Relaxed surfaces of Ca2PbO4 (Pbam)

Miller indices refer to the conventional cell with roughly a = 5.8 Å, b = 9.8 Å, c = 3.4 Å. A slab's termination, or an adsorbate's site, needn't be the most stable one. Unless it was free, the lattice is the bulk crystal's, which may come from another functional.

A (111) slab (16 Ca, 32 O and 8 Pb atoms), relaxed in r2SCAN:
56
Lattice="6.7448 0 0 1.7007 10.2102 0 0 0 25.3478" pbc="T T F"
O 0.81 2.217 7.604
O 3.826 3.798 7.823
Ca 2.019 7.479 7.903
O 7.958 9.552 7.966
Ca 5.334 2.153 8.123
O 6.572 7.003 8.299
Pb 1.832 3.731 8.519
Pb 6.011 9.009 8.627
O 3.529 0.714 8.683
Ca 4.749 5.62 8.802
O 3.916 8.201 8.932
Ca 1.216 0.438 9.016
O 2.334 5.676 9.318
O 6.459 4.205 9.429
O 5.99 1.287 10.283
O 2.078 2.808 10.482
Ca 7.182 6.397 10.59
O 6.264 8.723 10.763
Ca 3.706 1.28 10.984
O 4.871 6.107 11.123
Pb 6.707 3.022 11.264
Pb 4.177 8.1 11.266
O 3.489 10.087 11.366
Ca 2.972 4.786 11.595
O 2.152 7.408 11.852
Ca 7.953 9.788 11.947
O 4.661 3.28 12.181
O 7.429 4.761 12.269
O 4.302 0.408 13.079
O 0.325 1.889 13.167
Ca 5.479 5.592 13.401
O 4.534 7.971 13.496
Ca 2.014 0.383 13.753
O 3.198 5.292 13.982
Pb 5.023 2.147 14.084
Pb 2.509 7.279 14.082
O 1.815 9.272 14.225
Ca 1.28 3.889 14.364
O 7.168 6.656 14.585
Ca 6.25 8.982 14.758
O 2.908 2.361 14.866
O 5.74 3.882 15.064
O 5.272 0.964 15.919
O 4.353 9.703 16.03
Ca 3.77 4.731 16.332
O 2.771 7.179 16.416
Ca 1.938 9.76 16.546
O 1.457 4.455 16.664
Pb 7.42 6.37 16.72
Pb 3.154 1.438 16.829
O 6.859 8.377 17.049
Ca 6.397 3.016 17.225
O 5.474 5.828 17.382
Ca 4.667 7.9 17.444
O 1.16 1.371 17.524
O 4.176 2.952 17.743

A (101) slab (16 Ca, 32 O and 8 Pb atoms), relaxed in r2SCAN:
56
Lattice="6.7448 0 0 0 9.7811 0 0 0 26.7958" pbc="T T F"
O 3.819 4.512 7.759
O 0.799 3.054 7.941
Ca 4.566 6.5 8.184
Ca 5.319 2.994 8.406
Pb 1.798 4.778 8.37
O 2.354 6.816 8.67
O 6.251 0.335 9.037
O 6.474 5.628 9.004
O 3.52 1.894 9.396
Ca 0.521 7.998 9.535
Ca 1.212 1.706 9.786
Pb 4.339 0.061 9.914
O 4.873 7.796 10.096
O 2.033 4.463 10.524
O 2.236 9.24 10.513
O 5.981 2.978 10.714
Ca 2.948 6.707 11.037
Pb 6.696 4.931 11.152
Ca 3.693 3.155 11.398
O 0.662 6.892 11.642
O 4.602 0.428 12.022
O 4.666 5.417 11.956
O 1.789 1.938 12.203
Ca 5.504 7.988 12.499
Pb 2.47 9.777 12.688
Ca 6.259 1.816 12.837
O 3.197 7.831 13.118
O 0.315 4.406 13.322
O 0.448 9.297 13.474
O 4.311 2.941 13.678
Ca 1.249 6.707 13.958
Pb 5.038 4.887 14.108
Ca 2.004 3.097 14.297
O 5.719 6.829 14.593
O 2.842 0.527 14.84
O 2.906 5.319 14.773
O 0.102 2.002 15.154
Ca 3.815 8.046 15.397
Pb 0.812 0.041 15.644
Ca 4.56 1.817 15.758
O 1.527 7.868 16.081
O 5.272 4.349 16.283
O 5.475 9.353 16.272
O 2.636 2.906 16.7
Pb 3.169 4.951 16.882
Ca 6.296 6.596 17.01
Ca 0.242 3.107 17.261
O 3.988 6.785 17.399
O 1.034 0.737 17.792
O 1.257 5.225 17.759
O 5.154 1.926 18.126
Ca 2.189 7.885 18.39
Pb 5.71 9.669 18.426
Ca 2.942 1.61 18.612
O 6.709 7.944 18.855
O 3.689 9.403 19.037

A (010) slab (8 Ca, 16 O and 4 Pb atoms), relaxed in r2SCAN:
28
Lattice="3.3869 0 0 0 5.8328 0 0 0 33.6146" pbc="T T F"
O 1.693 1.084 7.617
Ca 0 2.383 7.941
O 0 4.377 9.005
Pb 1.693 5.804 9.415
O 0 1.345 10.038
Ca 0 3.34 11.304
O 1.693 5 11.389
O 1.693 2.093 12.418
Ca 0 0.422 12.542
O 0 4.309 13.871
Pb 1.693 2.91 14.374
O 0 1.521 14.84
Ca 0 5.416 16.128
O 1.693 3.741 16.326
O 1.693 0.825 17.289
Ca 0 2.5 17.487
O 0 4.437 18.775
Pb 1.693 5.826 19.241
O 0 1.393 19.744
Ca 0 3.338 21.073
O 1.693 5.009 21.196
O 1.693 2.083 22.225
Ca 0 0.424 22.31
O 0 4.261 23.576
Pb 1.693 2.888 24.2
O 0 1.46 24.61
Ca 0 5.299 25.674
O 1.693 4.001 25.997

A (011) slab (16 Ca, 32 O and 8 Pb atoms), relaxed in r2SCAN:
56
Lattice="5.8328 0 0 0 10.3509 0 0 0 27.5052" pbc="T T F"
O 2.119 2.291 7.543
Ca 2.44 7.828 7.781
O 4.206 8.928 8.212
Pb 2.845 3.99 8.323
O 1.385 9.803 8.426
O 3.589 5.851 8.579
Ca 3.296 0.548 8.766
Ca 0.496 1.75 9.223
O 0.91 6.875 9.157
O 4.364 3.016 9.483
Pb 5.779 8.738 9.619
O 1.496 3.914 9.987
Ca 5.433 5.276 10.192
O 5.022 0.253 10.439
O 2.132 1.141 10.758
Ca 2.481 6.505 10.821
O 4.454 7.655 11.144
Pb 2.966 2.937 11.446
O 1.397 8.61 11.512
O 3.785 4.808 11.918
Ca 3.353 9.79 11.921
O 0.846 5.716 12.288
Ca 0.432 0.702 12.391
O 4.368 1.993 12.85
Pb 0.025 7.591 12.879
O 1.571 2.884 13.165
Ca 5.448 4.108 13.511
O 5.024 9.416 13.587
O 2.108 0.016 13.918
Ca 2.531 5.323 13.994
O 4.487 6.547 14.34
Pb 2.941 1.84 14.626
O 1.451 7.438 14.655
Ca 3.348 8.73 15.114
O 3.762 3.715 15.217
O 0.868 4.623 15.587
Ca 0.436 9.992 15.584
O 4.313 0.821 15.993
Pb 0.049 6.495 16.059
O 1.537 1.776 16.361
Ca 5.397 2.926 16.685
O 5.048 8.29 16.747
O 2.106 9.178 17.066
Ca 2.516 4.155 17.313
O 4.412 5.517 17.518
Pb 2.863 0.694 17.886
O 1.448 6.415 18.022
O 3.827 2.557 18.348
Ca 3.412 7.682 18.282
Ca 0.38 8.883 18.739
O 0.672 3.58 18.926
O 4.301 9.979 19.079
Pb 5.762 5.441 19.182
O 1.289 0.503 19.293
Ca 5.357 1.603 19.724
O 5.036 7.14 19.962
